Relaxed structures: P63/mmc PtSb(10-10) on Pnma IrGe(101)

4 cells of PtSb(10-10) on 3 of IrGe(101), with [1-210] along [10-1]; the film is strained by +0.6% and −3.5% in the plane and +1.7% along its normal. The learned potential PET-MAD placed the film on the substrate, for up to three pairs of terminations. DFT then relaxed up to 6 Å on each side of the interface, with the rest of the substrate held and the rest of the film rigid, and the same atoms of each slab alone.

The interface (36 Ge, 36 Ir, 32 Pt and 32 Sb atoms), relaxed in r2SCAN+rVV10:
136
Lattice="0 8.3684 0 -10.6524 0 0 0 0 40.32" pbc="T T F"
Ge -9.774 4.125 7.125
Ge -6.224 4.125 7.125
Ge -2.673 4.125 7.125
Ge -9.77 0.563 7.657
Ge -6.219 0.563 7.657
Ge -2.669 0.563 7.657
Ir -7.997 2.366 7.82
Ir -4.447 2.366 7.82
Ir -0.896 2.366 7.82
Ir -9.767 6.476 7.972
Ir -6.216 6.476 7.972
Ir -2.666 6.476 7.972
Ir -7.993 -0.001 9.465
Ir -4.442 -0.001 9.465
Ir -0.891 -0.001 9.465
Ir -9.767 4.107 9.57
Ir -6.216 4.107 9.57
Ir -2.665 4.107 9.57
Ge -7.991 5.872 9.565
Ge -4.44 5.872 9.565
Ge -0.889 5.872 9.565
Ge -7.989 2.381 10.263
Ge -4.438 2.381 10.263
Ge -0.887 2.381 10.263
Ge -9.767 0.283 11.189
Ge -6.217 0.283 11.189
Ge -2.666 0.283 11.189
Ge -9.763 5.189 11.846
Ge -6.212 5.189 11.846
Ge -2.662 5.189 11.846
Ir -7.988 6.907 11.922
Ir -4.438 6.907 11.922
Ir -0.887 6.907 11.922
Ir -9.763 2.697 11.969
Ir -6.212 2.697 11.969
Ir -2.662 2.697 11.969
Ir -6.216 0.46 13.64
Ir -8.036 4.642 13.644
Ir -4.402 4.645 13.643
Ir -9.804 0.432 13.7
Ir -2.621 0.432 13.702
Ir -0.877 4.658 13.691
Ge -4.41 2.15 13.756
Ge -8.019 2.152 13.765
Ge -0.886 2.186 13.829
Ge -8.007 7.074 14.38
Ge -4.429 7.079 14.39
Ge -0.877 7.074 14.459
Ge -6.219 4.988 15.246
Ge -2.655 4.944 15.341
Ge -9.766 4.943 15.359
Ge -6.219 1.565 15.886
Ge -9.741 1.476 16.066
Ge -2.687 1.471 16.063
Ir -8.025 3.2 16.086
Ir -4.399 3.206 16.071
Ir -6.232 7.437 16.051
Ir -0.889 3.188 16.193
Ir -9.693 7.392 16.191
Ir -2.713 7.379 16.18
Ir -6.237 5.035 17.661
Ir -4.699 0.96 17.825
Ir -9.653 5.032 17.846
Ir -2.715 5.01 17.831
Ge -0.874 6.717 17.795
Ge -4.567 6.844 17.844
Ir -0.897 0.797 17.872
Ir -7.733 0.979 17.86
Ge -7.851 6.877 17.903
Ge -4.693 3.314 18.529
Ge -7.754 3.321 18.576
Ge -0.872 3.442 18.647
Sb -9.645 1.05 19.622
Sb -2.817 1.052 19.613
Sb -3.353 5.583 20.225
Sb -9.125 5.58 20.277
Pt -4.897 7.809 20.307
Pt -7.562 7.807 20.366
Pt -10.278 3.196 21.051
Pt -2.291 3.182 21.142
Pt -4.94 3.729 21.076
Pt -7.611 3.677 21.183
Pt -2.27 7.544 21.462
Pt -10.228 7.571 21.458
Sb -6.198 1.408 21.841
Sb -6.26 5.904 22.066
Sb -0.928 5.348 22.414
Sb -0.97 1.278 22.503
Sb -8.877 3.389 23.54
Sb -3.716 3.438 23.488
Sb -8.83 7.643 23.648
Sb -3.727 7.623 23.597
Pt -5.081 1.359 24.4
Pt -4.993 5.535 24.746
Pt -10.326 1.327 24.835
Pt -10.293 5.519 24.8
Pt -7.633 5.505 24.828
Pt -2.331 5.519 24.817
Pt -7.641 1.345 24.89
Pt -2.4 1.34 24.876
Sb -6.332 3.431 26.01
Sb -1.006 3.431 26.01
Sb -6.332 7.615 26.01
Sb -1.006 7.615 26.01
Sb -8.995 1.339 27.213
Sb -3.669 1.339 27.213
Sb -8.995 5.523 27.213
Sb -3.669 5.523 27.213
Pt -10.326 3.432 28.424
Pt -7.667 3.429 28.426
Pt -4.999 3.432 28.424
Pt -2.341 3.429 28.426
Pt -10.326 7.616 28.424
Pt -7.667 7.613 28.426
Pt -4.999 7.616 28.424
Pt -2.341 7.613 28.426
Sb -6.334 1.338 29.62
Sb -1.008 1.338 29.62
Sb -6.334 5.522 29.62
Sb -1.008 5.522 29.62
Sb -8.994 3.429 30.891
Sb -3.668 3.429 30.891
Sb -8.994 7.613 30.891
Sb -3.668 7.613 30.891
Pt -10.331 1.339 31.978
Pt -7.664 1.334 31.982
Pt -5.005 1.339 31.978
Pt -2.338 1.334 31.982
Pt -10.331 5.523 31.978
Pt -7.664 5.518 31.982
Pt -5.005 5.523 31.978
Pt -2.338 5.518 31.982
Sb -6.331 3.429 33.198
Sb -1.005 3.429 33.198
Sb -6.331 7.613 33.198
Sb -1.005 7.613 33.198

The strained slab of P63/mmc PtSb(10-10) alone (32 Pt and 32 Sb atoms), relaxed in r2SCAN+rVV10:
64
Lattice="0 8.3684 0 -10.6524 0 0 0 0 26.88" pbc="T T F"
Sb -8.992 1.344 6.864
Sb -3.666 1.344 6.864
Sb -8.992 5.528 6.864
Sb -3.666 5.528 6.864
Pt -10.319 3.435 8.078
Pt -7.664 3.436 8.077
Pt -4.993 3.435 8.078
Pt -2.338 3.436 8.077
Pt -10.319 7.62 8.078
Pt -7.664 7.621 8.077
Pt -4.993 7.62 8.078
Pt -2.338 7.621 8.077
Sb -6.329 1.344 9.103
Sb -1.003 1.344 9.103
Sb -6.329 5.528 9.103
Sb -1.003 5.528 9.103
Sb -8.991 3.436 10.449
Sb -3.665 3.436 10.449
Sb -8.991 7.621 10.449
Sb -3.665 7.621 10.449
Pt -10.33 1.344 11.603
Pt -7.654 1.344 11.606
Pt -5.004 1.344 11.603
Pt -2.327 1.344 11.606
Pt -10.33 5.528 11.603
Pt -7.654 5.529 11.606
Pt -5.004 5.528 11.603
Pt -2.327 5.529 11.606
Sb -6.328 3.436 12.838
Sb -1.002 3.436 12.838
Sb -6.328 7.621 12.838
Sb -1.002 7.621 12.838
Sb -8.991 1.344 14.041
Sb -3.665 1.344 14.041
Sb -8.991 5.528 14.041
Sb -3.665 5.528 14.041
Pt -10.322 3.437 15.251
Pt -7.663 3.434 15.254
Pt -4.996 3.437 15.251
Pt -2.337 3.434 15.254
Pt -10.322 7.622 15.251
Pt -7.663 7.618 15.254
Pt -4.996 7.622 15.251
Pt -2.337 7.618 15.254
Sb -6.33 1.343 16.448
Sb -1.004 1.343 16.448
Sb -6.33 5.527 16.448
Sb -1.004 5.527 16.448
Sb -8.991 3.434 17.719
Sb -3.664 3.434 17.719
Sb -8.991 7.619 17.719
Sb -3.664 7.619 17.719
Pt -10.328 1.344 18.806
Pt -7.66 1.339 18.809
Pt -5.001 1.344 18.806
Pt -2.334 1.339 18.809
Pt -10.328 5.528 18.806
Pt -7.66 5.523 18.809
Pt -5.001 5.528 18.806
Pt -2.334 5.523 18.809
Sb -6.328 3.434 20.026
Sb -1.001 3.434 20.026
Sb -6.328 7.618 20.026
Sb -1.001 7.618 20.026
